Relaxed surfaces of BaCd2WN4 (I-42m)

Miller indices refer to the conventional cell with roughly a = 5.8 Å, c = 7.8 Å. A slab's termination, or an adsorbate's site, needn't be the most stable one. Unless it was free, the lattice is the bulk crystal's, which may come from another functional.

A (001) slab (3 Ba, 6 Cd, 12 N and 3 W atoms), relaxed in r2SCAN:
24
Lattice="5.7485 0 0 0 5.7485 0 0 0 27.6884" pbc="T T F"
Cd 0 2.874 8.281
N 1.685 1.841 8.833
N 4.063 3.907 8.833
W 2.874 2.874 9.847
Ba 0 0 10.013
N 3.925 1.758 10.945
N 1.823 3.99 10.945
Cd 2.874 0 11.838
Cd 0 2.874 11.864
N 1.077 1.09 12.765
N 4.671 4.659 12.765
W 0 0 13.844
Ba 2.874 2.874 13.844
N 4.671 1.09 14.924
N 1.077 4.659 14.924
Cd 0 2.874 15.824
Cd 2.874 0 15.851
N 1.823 1.758 16.743
N 3.925 3.99 16.743
Ba 0 0 17.676
W 2.874 2.874 17.842
N 4.063 1.841 18.855
N 1.685 3.907 18.855
Cd 0 2.874 19.407

A (101) slab (6 Ba, 12 Cd, 24 N and 6 W atoms), relaxed in r2SCAN:
48
Lattice="5.7485 0 0 0 9.7909 0 0 0 29.7601" pbc="T T F"
Ba 0.065 0.414 8.091
N 4.8 2.872 8.644
N 1.58 8.142 8.802
Cd 0.132 6.591 9.247
Cd 3.047 1.969 9.431
N 3.997 9.679 9.901
N 1 4.781 10.082
W 0 3.228 10.194
W 2.84 8.21 10.17
N 1.134 1.692 10.359
N 3.958 6.708 10.401
Cd 2.914 4.861 11.188
Cd 5.733 9.678 11.388
N 4.582 3.345 11.678
N 1.827 8.403 11.754
Ba 0.019 6.428 12.58
Ba 2.817 1.54 12.672
N 1.78 4.488 13.355
N 4.648 9.442 13.364
Cd 5.709 3.151 13.697
Cd 2.89 8.008 13.675
N 3.94 6.24 14.632
N 1.051 1.363 14.693
W 2.843 4.728 14.88
W 5.734 9.624 14.88
N 3.94 3.217 15.128
N 1.051 8.093 15.067
Cd 2.89 1.448 16.086
Cd 5.709 6.305 16.063
N 4.648 0.015 16.396
N 1.78 4.969 16.405
Ba 2.817 7.916 17.088
Ba 0.019 3.028 17.18
N 1.827 1.054 18.007
N 4.582 6.112 18.082
Cd 5.733 9.569 18.372
Cd 2.914 4.596 18.573
N 3.958 2.749 19.359
N 1.134 7.764 19.402
W 2.84 1.246 19.59
W 0 6.229 19.566
N 1 4.675 19.679
N 3.997 9.568 19.859
Cd 3.047 7.487 20.329
Cd 0.132 2.866 20.514
N 1.58 1.314 20.959
N 4.8 6.584 21.117
Ba 0.065 9.042 21.669

A (110) slab (6 Ba, 12 Cd, 24 N and 6 W atoms), relaxed in r2SCAN:
48
Lattice="8.1296 0 0 0 7.9256 0 0 0 27.9945" pbc="T T F"
N 0 7.319 8.073
Cd 1.604 6.043 8.354
Cd 6.526 6.043 8.354
N 4.065 2.731 8.558
Ba 4.065 0.474 9.728
Ba 0 3.405 9.841
N 2.458 4.928 9.813
N 5.672 4.928 9.813
W 4.065 3.878 9.88
W 0 0.033 9.997
N 1.471 1.084 10.191
N 6.659 1.084 10.191
N 0 6.65 11.333
N 4.065 2.867 11.486
Cd 2.064 5.921 11.844
Cd 6.066 5.921 11.844
Cd 2.051 2.009 12.13
Cd 6.079 2.009 12.13
N 0 3.003 12.449
N 4.065 6.771 12.439
N 2.505 0.93 13.997
N 5.625 0.93 13.997
W 0 4.063 13.997
Ba 4.065 4.117 13.997
N 1.529 5.146 13.997
N 6.601 5.146 13.997
Ba 0 7.702 13.997
W 4.065 7.817 13.997
N 0 3.003 15.546
N 4.065 6.771 15.556
Cd 2.051 2.009 15.865
Cd 6.079 2.009 15.865
Cd 2.064 5.921 16.15
Cd 6.066 5.921 16.15
N 4.065 2.867 16.508
N 0 6.65 16.661
N 1.471 1.084 17.804
N 6.659 1.084 17.804
W 0 0.033 17.998
W 4.065 3.878 18.115
Ba 0 3.405 18.153
N 2.458 4.928 18.182
N 5.672 4.928 18.182
Ba 4.065 0.474 18.266
N 4.065 2.731 19.436
Cd 1.604 6.043 19.64
Cd 6.526 6.043 19.64
N 0 7.319 19.922

A (301) slab (6 Ba, 12 Cd, 24 N and 6 W atoms), relaxed in r2SCAN with the first 19 atoms held:
48
Lattice="5.7485 0 0 2.8743 12.231 0 0 0 27.7324" pbc="T T F"
N 6.837 8.907 11.879
Ba 2.874 1.825 12.004
N 3.963 6.975 12.129
N 4.66 10.99 12.382
Cd 5.749 3.751 12.469
W 2.874 5.677 12.935
Cd 5.749 7.603 13.401
N 4.66 0.364 13.488
N 3.963 4.38 13.741
Ba 2.874 9.529 13.866
N 1.089 2.447 13.991
N 1.786 6.463 14.245
Cd 5.749 11.455 14.332
W 5.749 1.15 14.797
Cd 2.874 3.076 15.263
N 4.66 8.068 15.35
N 3.963 12.084 15.604
Ba 5.749 5.002 15.729
N 6.837 10.151 15.854
N 4.202 2.079 7.988
Cd 2.602 3.4 8.087
N 6.466 4.129 8.454
Cd 2.946 0.505 8.846
W 5.577 2.661 9.195
N 1.046 1.318 9.781
N 4.646 9.283 9.813
Ba 5.713 6.157 10.032
N 6.792 11.446 10.243
N 4.688 3.378 10.627
Cd 2.935 8.538 10.779
W 5.705 10.155 11.034
Cd 2.966 12.013 11.129
N 1.683 5.009 11.729
N 4.592 1.881 16.137
Cd 2.862 6.903 16.109
W 5.73 8.841 16.693
Cd 2.979 10.559 16.904
N 1.701 3.476 17.324
N 6.854 7.555 17.523
Ba 2.828 0.6 17.654
N 4.02 5.58 17.849
Cd 5.561 2.653 18.041
N 4.587 9.577 17.986
W 2.879 4.22 18.623
Cd 5.945 5.793 18.851
N 3.819 2.776 19.278
Ba 2.989 7.672 19.358
N 1.958 5.226 19.894

A (112) slab (4 Ba, 8 Cd, 16 N and 4 W atoms), relaxed in r2SCAN with the first 12 atoms held:
32
Lattice="5.6769 0 0 0 8.1296 0 0 0 26.9217" pbc="T T F"
Ba 0.288 0 12.579
Cd 3.127 2.032 12.579
W 0.288 4.065 12.579
Cd 3.127 6.097 12.579
N 2.139 4.065 12.887
N 5.217 2.525 13.347
N 5.217 5.604 13.347
N 2.845 0 13.575
W 3.199 0 15.417
Cd 0.361 2.032 15.417
Ba 3.199 4.065 15.417
Cd 0.361 6.097 15.417
N 2.577 0 8.127
Ba 2.937 4.065 9.749
W 3.026 0 9.791
Cd 0.238 1.903 9.901
Cd 0.238 6.226 9.901
N 4.946 0 10.076
N 2.312 1.629 10.575
N 2.312 6.5 10.575
N 5.593 4.065 10.655
N 5.053 0 15.742
N 2.449 1.502 16.263
N 0.059 4.065 16.257
N 2.449 6.628 16.263
W 0.395 4.065 18.127
Ba 0.658 0 18.195
Cd 3.402 2.286 18.176
Cd 3.402 5.844 18.176
N 2.225 4.065 18.349
N 5.416 2.419 18.741
N 5.416 5.71 18.741

A (111) slab (6 Ba, 12 Cd, 24 N and 6 W atoms), relaxed in r2SCAN with the first 18 atoms held:
48
Lattice="8.1296 0 0 4.0648 8.9072 0 0 0 27.6052" pbc="T T F"
N 2.525 4.296 12.056
N 5.604 4.296 12.056
N 4.065 1.686 12.448
Cd 2.032 0.652 12.471
Cd 6.097 0.652 12.471
N 8.13 1.236 13.325
Ba 4.065 6.868 13.376
W 8.13 6.868 13.376
N 6.59 7.822 13.865
N 9.669 7.822 13.865
Cd 2.032 4.178 14.28
Cd 6.097 4.178 14.28
N 8.13 5.212 14.257
N 4.065 4.762 15.134
Ba 4.065 1.487 15.184
W 8.13 1.487 15.184
N 1.54 2.441 15.673
N 6.59 2.441 15.673
N 7.762 0.003 8.009
Ba 5.663 1.344 8.055
Cd 2.662 1.963 9.461
N 4.299 3.15 9.675
W 12.036 8.76 9.77
N 6.404 0.653 10.316
N 1.213 1.008 10.423
N 4.063 6.984 10.567
Cd 6.046 6.216 10.822
Cd 10.201 6.188 10.845
Ba 8.097 3.332 11.525
N 8.114 6.441 11.496
W 4.102 3.343 11.561
Cd 10.194 7.779 16.033
N 4.084 8.77 16.127
Cd 6.043 7.682 16.179
N 8.127 8.143 16.814
W 4.039 4.989 16.981
Ba 8.386 5.091 17.064
N 10.775 6.095 17.383
N 5.663 5.805 17.575
N 3.801 3.325 17.749
Cd 5.775 2.34 17.791
Cd 2.159 1.947 17.863
W 8.124 8.488 18.685
N 2.289 0.165 19.021
N 5.587 0.62 18.998
Ba 11.794 8.11 18.958
Cd 6.465 6.224 19.474
N 8.451 6.841 19.504
